Relaxed crystal structures

KSrPSe4 (P21/m), relaxed in r2SCAN+rVV10:
{"group": "P2_1/m", "cell": {"a": 6.904, "b": 6.952, "c": 8.912, "beta": 107.52}, "sites": [["K", "2e", 0.2766, 0.25, 0.0693], ["Sr", "2e", 0.2318, 0.25, 0.5501], ["P", "2e", 0.7991, 0.25, 0.6982], ["Se", "2e", 0.6022, 0.25, 0.8512], ["Se", "2e", 0.6282, 0.25, 0.4443], ["Se", "4f", 0.0023, -0.0018, 0.7465]]}

Sr2SiSe4 (P21/m), relaxed in r2SCAN+rVV10:
{"group": "P2_1/m", "cell": {"a": 6.881, "b": 6.935, "c": 8.484, "beta": 108.13}, "sites": [["Sr", "2e", 0.2668, 0.25, 0.0684], ["Sr", "2e", 0.2239, 0.25, 0.5532], ["Si", "2e", 0.7793, 0.25, 0.7007], ["Se", "2e", 0.5874, 0.25, 0.8756], ["Se", "2e", 0.6068, 0.25, 0.426], ["Se", "4f", 0.9969, -0.0035, 0.7609]]}

SrCu2SiSe4 (Ama2), relaxed in r2SCAN+rVV10:
{"group": "Ama2", "cell": {"a": 10.596, "b": 10.703, "c": 6.458}, "sites": [["Sr", "4a", 0, 0, 0], ["Si", "4b", 0.25, 0.1443, 0.4069], ["Cu", "8c", 0.1296, 0.2846, 0.9123], ["Se", "4b", 0.25, 0.1074, 0.7537], ["Se", "4b", 0.25, -0.0477, 0.2509], ["Se", "8c", 0.081, 0.2498, 0.2719]]}

SrCu2Se2 (Pnma), relaxed in r2SCAN:
{"group": "Pnma", "cell": {"a": 9.631, "b": 4.058, "c": 10.447}, "sites": [["Sr", "4c", 0.2519, 0.25, 0.3129], ["Cu", "4c", 0.0532, 0.25, 0.5907], ["Cu", "4c", 0.0671, 0.25, 0.0437], ["Se", "4c", 0.4795, 0.25, 0.6813], ["Se", "4c", 0.3245, 0.25, 0.028]]}

LiSr2Cu3Se4 (Pmn21), relaxed in r2SCAN+rVV10:
{"group": "Pmn2_1", "cell": {"a": 4.052, "b": 9.671, "c": 10.393}, "sites": [["Sr", "2a", 0, -0.0034, 0.313], ["Sr", "2a", 0, 0.4984, 0.1865], ["Cu", "2a", 0, 0.7984, 0.5947], ["Cu", "2a", 0, 0.3046, 0.9075], ["Li", "2a", 0, 0.8277, 0.046], ["Cu", "2a", 0, 0.3207, 0.4526], ["Se", "2a", 0, 0.2341, 0.6787], ["Se", "2a", 0, 0.7344, 0.8224], ["Se", "2a", 0, 0.0817, 0.0279], ["Se", "2a", 0, 0.5732, 0.4706]]}

SrPbSe2 (R-3m), relaxed in r2SCAN+rVV10:
{"group": "R-3m", "cell": {"a": 4.382, "c": 21.544}, "sites": [["Sr", "3a", 0, 0, 0], ["Pb", "3b", 0, 0, 0.5], ["Se", "6c", 0, 0, 0.2501]]}

BaSrCu4Se4 (Pmn21), relaxed in r2SCAN+rVV10:
{"group": "Pmn2_1", "cell": {"a": 4.103, "b": 9.499, "c": 10.618}, "sites": [["Ba", "2a", 0, -0.0051, 0.317], ["Sr", "2a", 0, 0.4969, 0.1812], ["Cu", "2a", 0, 0.8035, 0.6044], ["Cu", "2a", 0, 0.3055, 0.8962], ["Cu", "2a", 0, 0.8187, 0.0387], ["Cu", "2a", 0, 0.326, 0.4537], ["Se", "2a", 0, 0.237, 0.6717], ["Se", "2a", 0, 0.7199, 0.8217], ["Se", "2a", 0, 0.0827, 0.0336], ["Se", "2a", 0, 0.5845, 0.4661]]}

LiSr2Cu3Se4 (P21/m), relaxed in r2SCAN+rVV10:
{"group": "P2_1/m", "cell": {"a": 9.58, "b": 4.06, "c": 10.483, "beta": 89.9}, "sites": [["Sr", "2e", 0.2592, 0.25, 0.3111], ["Sr", "2e", 0.7487, 0.25, 0.1854], ["Li", "2e", 0.0516, 0.25, 0.5927], ["Cu", "2e", 0.5532, 0.25, 0.9067], ["Cu", "2e", 0.0665, 0.25, 0.0443], ["Cu", "2e", 0.57, 0.25, 0.4594], ["Se", "2e", 0.4766, 0.25, 0.6812], ["Se", "2e", 0.9823, 0.25, 0.8221], ["Se", "2e", 0.3256, 0.25, 0.0282], ["Se", "2e", 0.8235, 0.25, 0.4767]]}

LiSrCuSe2 (Pnma), relaxed in r2SCAN+rVV10:
{"group": "Pnma", "cell": {"a": 9.62, "b": 4.086, "c": 10.549}, "sites": [["Sr", "4c", 0.2568, 0.25, 0.3124], ["Li", "4c", 0.051, 0.25, 0.5923], ["Cu", "4c", 0.0691, 0.25, 0.0418], ["Se", "4c", 0.4804, 0.25, 0.6779], ["Se", "4c", 0.3238, 0.25, 0.0236]]}

LiSr2Cu3Se4 (Pm), relaxed in r2SCAN+rVV10:
{"group": "Pm", "cell": {"a": 7.219, "b": 4.17, "c": 6.998, "beta": 89.92}, "sites": [["Sr", "1a", 0, 0, 0], ["Sr", "1b", 0.5051, 0.5, 0.0017], ["Se", "1a", 0.3354, 0, 0.266], ["Se", "1b", 0.8357, 0.5, 0.2721], ["Se", "1a", 0.6715, 0, 0.7285], ["Se", "1b", 0.1671, 0.5, 0.7305], ["Li", "1a", 0.334, 0, 0.6151], ["Cu", "1b", 0.836, 0.5, 0.6304], ["Cu", "1a", 0.6708, 0, 0.3704], ["Cu", "1b", 0.1667, 0.5, 0.3711]]}

LiSr2Cu3Se4 (Pmc21), relaxed in r2SCAN+rVV10:
{"group": "Pmc2_1", "cell": {"a": 4.058, "b": 10.468, "c": 9.58}, "sites": [["Sr", "2a", 0, 0.0622, 0.254], ["Sr", "2b", 0.5, 0.4362, 0.7459], ["Li", "2a", 0, 0.3398, 0.0492], ["Cu", "2b", 0.5, 0.1584, 0.9468], ["Cu", "2a", 0, 0.7955, 0.0672], ["Cu", "2b", 0.5, 0.7103, 0.9313], ["Se", "2a", 0, 0.4274, 0.4807], ["Se", "2b", 0.5, 0.0676, 0.5217], ["Se", "2a", 0, 0.778, 0.3237], ["Se", "2b", 0.5, 0.7251, 0.6745]]}
